Relaxed surfaces of MgZn3Te4 (P-43m)

Miller indices refer to the conventional cell with roughly a = 6.2 Å. A slab's termination, or an adsorbate's site, needn't be the most stable one. Unless it was free, the lattice is the bulk crystal's, which may come from another functional.

A (110) slab (3 Mg, 12 Te and 9 Zn atoms), relaxed in r2SCAN with the first 8 atoms held:
24
Lattice="6.2053 0 0 0 8.7756 0 0 0 25.3511" pbc="T T F"
Te 1.595 4.388 11.548
Zn 3.103 2.194 11.609
Zn 3.103 6.582 11.609
Te 1.595 0 11.671
Zn 0 0 13.803
Te 4.61 2.132 13.803
Mg 0 4.388 13.803
Te 4.61 6.643 13.803
Te 1.613 0 6.972
Te 1.422 4.388 7.1
Zn 2.682 2.221 7.785
Zn 2.682 6.554 7.785
Mg 0.089 0 9.294
Zn 0.051 4.388 9.352
Te 4.663 2.251 9.461
Te 4.663 6.524 9.461
Te 1.628 0 15.918
Te 1.619 4.388 16.044
Zn 3.158 2.189 16.065
Zn 3.158 6.586 16.065
Zn 5.761 4.388 17.619
Mg 5.779 0 17.696
Te 4.467 2.281 18.346
Te 4.467 6.495 18.346

A (100) slab (3 Mg, 12 Te and 9 Zn atoms), relaxed in r2SCAN:
24
Lattice="6.2053 0 0 0 6.2053 0 0 0 32.9358" pbc="T T F"
Zn 3.103 0 8.549
Te 4.75 1.802 8.608
Te 1.455 4.403 8.608
Mg 0 0 10.209
Zn 3.103 3.103 10.299
Te 1.593 1.567 11.863
Te 4.612 4.638 11.863
Zn 3.103 0 13.387
Zn 0 3.103 13.35
Te 4.615 1.604 14.874
Te 1.591 4.601 14.874
Mg 0 0 16.468
Zn 3.103 3.103 16.468
Te 1.604 1.591 18.061
Te 4.601 4.615 18.061
Zn 0 3.103 19.549
Zn 3.103 0 19.585
Te 4.638 1.593 21.072
Te 1.567 4.612 21.072
Zn 3.103 3.103 22.637
Mg 0 0 22.727
Te 1.802 1.455 24.328
Te 4.403 4.75 24.328
Zn 0 3.103 24.387

A (331) slab (8 Mg, 32 Te and 24 Zn atoms), relaxed in r2SCAN with the first 27 atoms held:
64
Lattice="8.7756 0 0 4.3878 19.1259 0 0 0 24.691" pbc="T T F"
Te 2.256 2.474 10.047
Te 6.52 2.474 10.047
Te 4.388 12.108 10.127
Zn 4.388 4.027 10.413
Mg 8.776 4.027 10.413
Zn 6.582 13.589 10.413
Zn 10.969 13.589 10.413
Te 8.776 18.176 11.431
Te 2.256 8.514 11.471
Te 6.52 8.514 11.471
Te 4.388 18.148 11.551
Zn 2.194 0.503 11.837
Zn 6.582 0.503 11.837
Zn 4.388 10.066 11.837
Mg 8.776 10.066 11.837
Te 4.388 5.09 12.854
Te 6.52 14.554 12.894
Te 11.031 14.554 12.894
Te 8.776 5.061 12.974
Zn 2.194 6.543 13.26
Zn 6.582 6.543 13.26
Zn 4.388 16.106 13.26
Mg 8.776 16.106 13.26
Te 2.132 1.467 14.318
Te 6.643 1.467 14.318
Te 4.388 11.129 14.278
Te 8.776 11.101 14.398
Te 6.668 9.346 7.062
Te 10.884 9.346 7.062
Te 8.776 18.86 7.119
Te 4.388 19.078 7.066
Zn 2.232 0.793 8.026
Zn 6.544 0.793 8.026
Mg 4.388 10.458 7.951
Zn 8.776 10.388 8.064
Te 4.388 5.841 8.532
Te 8.776 5.968 8.542
Te 6.638 15.405 8.583
Te 10.913 15.405 8.583
Zn 2.225 7.299 8.719
Zn 6.551 7.299 8.719
Mg 4.388 16.942 8.894
Zn 8.776 16.861 8.901
Te 8.776 12.109 10.049
Mg 4.388 8.385 14.109
Zn 6.561 12.591 14.694
Zn 10.991 12.591 14.694
Mg 4.388 3.052 14.805
Zn 8.776 3.062 14.765
Zn 8.776 8.742 15.383
Zn 6.592 18.378 15.514
Zn 10.959 18.378 15.514
Te 2.253 7.574 15.821
Te 6.522 7.574 15.821
Te 4.388 17.087 15.859
Te 8.776 17.082 16.04
Zn 2.171 5.191 16.829
Zn 6.605 5.191 16.829
Mg 4.388 14.559 16.897
Zn 8.776 14.586 16.913
Te 8.776 3.859 17.287
Te 6.669 13.221 17.3
Te 10.882 13.221 17.3
Te 4.388 3.979 17.421

A (211) slab (5 Mg, 20 Te and 15 Zn atoms), relaxed in r2SCAN with the first 12 atoms held:
40
Lattice="8.7756 0 0 0 10.7478 0 0 0 27.0221" pbc="T T F"
Te 2.132 2.662 12.227
Te 6.643 2.662 12.227
Zn 2.194 0 12.262
Zn 6.582 0 12.262
Zn 0 3.583 13.529
Mg 4.388 3.583 13.529
Te 4.388 6.345 13.529
Te 0 6.244 13.6
Zn 2.194 7.165 14.795
Zn 6.582 7.165 14.795
Te 2.256 9.827 14.76
Te 6.52 9.827 14.76
Te 1.952 9.987 7.002
Te 4.42 2.905 8.269
Te 8.719 2.859 8.297
Zn 2.122 7.913 8.313
Mg 3.925 0.326 8.658
Zn 0.401 0.432 8.805
Te 6.473 6.28 9.453
Zn 2.197 3.344 9.588
Zn 6.558 3.625 9.715
Te 2.256 6.105 9.967
Zn 4.576 7.091 11.002
Mg 8.581 7.057 10.968
Te 4.395 9.792 11.032
Te 8.768 9.876 11.01
Te 0.084 2.715 16.025
Zn 4.403 10.706 16.146
Te 4.339 2.658 16.151
Mg 8.753 10.67 16.204
Zn 6.608 3.717 16.723
Te 2.208 6.147 17.258
Te 6.669 6.255 17.351
Zn 2.178 3.436 17.641
Zn 0.154 7.501 17.981
Mg 4.356 7.599 18.071
Te 4.541 10.172 18.707
Te 8.669 9.842 18.85
Zn 2.164 0.358 19.198
Te 1.915 2.732 20.021
